Relaxed structures from a DFT study of Mo (Im-3m); under a constant hydrostatic tension of 2 GPa, in shear on (112) along [-1-11]

They can include metastable forms, forms that only their symmetry keeps from distorting, and reference structures, such as a clean host or a free molecule. Many lattices were held, and may come from another functional.

The crystal (Mo), relaxed in r2SCAN with the lattice free, under a hydrostatic tension of 2 GPa:
{"group": "Im-3m", "cell": {"a": 3.159}, "sites": [["Mo", "2a", 0, 0, 0]]}

The crystal (Mo), relaxed in r2SCAN with its shear strain held at 1.4% and its other strains free, under a hydrostatic tension of 2 GPa:
{"group": "C2/m", "cell": {"a": 3.177, "b": 4.476, "c": 2.72, "beta": 125.39}, "sites": [["Mo", "2a", 0, 0, 0]]}

The crystal (Mo), relaxed in r2SCAN with its shear strain held at 3.5% and its other strains free, under a hydrostatic tension of 2 GPa:
{"group": "C2/m", "cell": {"a": 3.205, "b": 4.487, "c": 2.7, "beta": 125.65}, "sites": [["Mo", "2a", 0, 0, 0]]}

The crystal (Mo), relaxed in r2SCAN with its shear strain held at 7% and its other strains free, under a hydrostatic tension of 2 GPa:
{"group": "C2/m", "cell": {"a": 3.255, "b": 4.511, "c": 2.671, "beta": 126.31}, "sites": [["Mo", "2a", 0, 0, 0]]}

The crystal (Mo), relaxed in r2SCAN with its shear strain held at 10.5% and its other strains free, under a hydrostatic tension of 2 GPa:
{"group": "C2/m", "cell": {"a": 3.309, "b": 4.536, "c": 2.65, "beta": 127.2}, "sites": [["Mo", "2a", 0, 0, 0]]}

The crystal (Mo), relaxed in r2SCAN with its shear strain held at 14% and its other strains free, under a hydrostatic tension of 2 GPa:
{"group": "C2/m", "cell": {"a": 3.365, "b": 4.563, "c": 2.636, "beta": 128.27}, "sites": [["Mo", "2a", 0, 0, 0]]}

The crystal (Mo), relaxed in r2SCAN with its shear strain held at 21% and its other strains free, under a hydrostatic tension of 2 GPa:
{"group": "C2/m", "cell": {"a": 3.484, "b": 4.62, "c": 2.625, "beta": 130.76}, "sites": [["Mo", "2a", 0, 0, 0]]}

The crystal (Mo), relaxed in r2SCAN with its shear strain held at 19.25% and its other strains free, under a hydrostatic tension of 2 GPa:
{"group": "C2/m", "cell": {"a": 3.453, "b": 4.605, "c": 2.625, "beta": 130.1}, "sites": [["Mo", "2a", 0, 0, 0]]}

The crystal (Mo), relaxed in r2SCAN with its shear strain held at 17.5% and its other strains free, under a hydrostatic tension of 2 GPa:
{"group": "C2/m", "cell": {"a": 3.424, "b": 4.59, "c": 2.627, "beta": 129.46}, "sites": [["Mo", "2a", 0, 0, 0]]}

The crystal (Mo), relaxed in r2SCAN with its shear strain held at 15.75% and its other strains free, under a hydrostatic tension of 2 GPa:
{"group": "C2/m", "cell": {"a": 3.394, "b": 4.577, "c": 2.631, "beta": 128.85}, "sites": [["Mo", "2a", 0, 0, 0]]}

The crystal (Mo), relaxed in PBEsol with the lattice free, under a hydrostatic tension of 2 GPa:
{"group": "Im-3m", "cell": {"a": 3.138}, "sites": [["Mo", "2a", 0, 0, 0]]}

The crystal (Mo), relaxed in PBEsol with its shear strain held at 1.4% and its other strains free, under a hydrostatic tension of 2 GPa:
{"group": "C2/m", "cell": {"a": 3.156, "b": 4.444, "c": 2.703, "beta": 125.39}, "sites": [["Mo", "2a", 0, 0, 0]]}

The crystal (Mo), relaxed in PBEsol with its shear strain held at 3.5% and its other strains free, under a hydrostatic tension of 2 GPa:
{"group": "C2/m", "cell": {"a": 3.185, "b": 4.455, "c": 2.682, "beta": 125.65}, "sites": [["Mo", "2a", 0, 0, 0]]}

The crystal (Mo), relaxed in PBEsol with its shear strain held at 7% and its other strains free, under a hydrostatic tension of 2 GPa:
{"group": "C2/m", "cell": {"a": 3.235, "b": 4.476, "c": 2.654, "beta": 126.31}, "sites": [["Mo", "2a", 0, 0, 0]]}

The crystal (Mo), relaxed in PBEsol with its shear strain held at 10.5% and its other strains free, under a hydrostatic tension of 2 GPa:
{"group": "C2/m", "cell": {"a": 3.289, "b": 4.497, "c": 2.633, "beta": 127.16}, "sites": [["Mo", "2a", 0, 0, 0]]}

The crystal (Mo), relaxed in PBEsol with its shear strain held at 14% and its other strains free, under a hydrostatic tension of 2 GPa:
{"group": "C2/m", "cell": {"a": 3.346, "b": 4.522, "c": 2.62, "beta": 128.22}, "sites": [["Mo", "2a", 0, 0, 0]]}

The crystal (Mo), relaxed in PBEsol with its shear strain held at 21% and its other strains free, under a hydrostatic tension of 2 GPa:
{"group": "C2/m", "cell": {"a": 3.466, "b": 4.567, "c": 2.609, "beta": 130.63}, "sites": [["Mo", "2a", 0, 0, 0]]}

The crystal (Mo), relaxed in PBEsol with its shear strain held at 19.25% and its other strains free, under a hydrostatic tension of 2 GPa:
{"group": "C2/m", "cell": {"a": 3.436, "b": 4.555, "c": 2.611, "beta": 130.02}, "sites": [["Mo", "2a", 0, 0, 0]]}

The crystal (Mo), relaxed in PBEsol with its shear strain held at 17.5% and its other strains free, under a hydrostatic tension of 2 GPa:
{"group": "C2/m", "cell": {"a": 3.405, "b": 4.544, "c": 2.612, "beta": 129.39}, "sites": [["Mo", "2a", 0, 0, 0]]}

The crystal (Mo), relaxed in RPBE with the lattice free, under a hydrostatic tension of 2 GPa:
{"group": "Im-3m", "cell": {"a": 3.184}, "sites": [["Mo", "2a", 0, 0, 0]]}

The crystal (Mo), relaxed in RPBE with its shear strain held at 1.4% and its other strains free, under a hydrostatic tension of 2 GPa:
{"group": "C2/m", "cell": {"a": 3.202, "b": 4.51, "c": 2.742, "beta": 125.39}, "sites": [["Mo", "2a", 0, 0, 0]]}

The crystal (Mo), relaxed in RPBE with its shear strain held at 3.5% and its other strains free, under a hydrostatic tension of 2 GPa:
{"group": "C2/m", "cell": {"a": 3.231, "b": 4.521, "c": 2.722, "beta": 125.66}, "sites": [["Mo", "2a", 0, 0, 0]]}

The crystal (Mo), relaxed in RPBE with its shear strain held at 7% and its other strains free, under a hydrostatic tension of 2 GPa:
{"group": "C2/m", "cell": {"a": 3.283, "b": 4.543, "c": 2.694, "beta": 126.31}, "sites": [["Mo", "2a", 0, 0, 0]]}

The crystal (Mo), relaxed in RPBE with its shear strain held at 10.5% and its other strains free, under a hydrostatic tension of 2 GPa:
{"group": "C2/m", "cell": {"a": 3.338, "b": 4.565, "c": 2.673, "beta": 127.18}, "sites": [["Mo", "2a", 0, 0, 0]]}

The crystal (Mo), relaxed in RPBE with its shear strain held at 14% and its other strains free, under a hydrostatic tension of 2 GPa:
{"group": "C2/m", "cell": {"a": 3.396, "b": 4.589, "c": 2.659, "beta": 128.23}, "sites": [["Mo", "2a", 0, 0, 0]]}

The crystal (Mo), relaxed in RPBE with its shear strain held at 21% and its other strains free, under a hydrostatic tension of 2 GPa:
{"group": "C2/m", "cell": {"a": 3.517, "b": 4.638, "c": 2.649, "beta": 130.65}, "sites": [["Mo", "2a", 0, 0, 0]]}

The crystal (Mo), relaxed in RPBE with its shear strain held at 19.25% and its other strains free, under a hydrostatic tension of 2 GPa:
{"group": "C2/m", "cell": {"a": 3.487, "b": 4.625, "c": 2.65, "beta": 130.03}, "sites": [["Mo", "2a", 0, 0, 0]]}

The crystal (Mo), relaxed in RPBE with its shear strain held at 17.5% and its other strains free, under a hydrostatic tension of 2 GPa:
{"group": "C2/m", "cell": {"a": 3.456, "b": 4.614, "c": 2.651, "beta": 129.41}, "sites": [["Mo", "2a", 0, 0, 0]]}
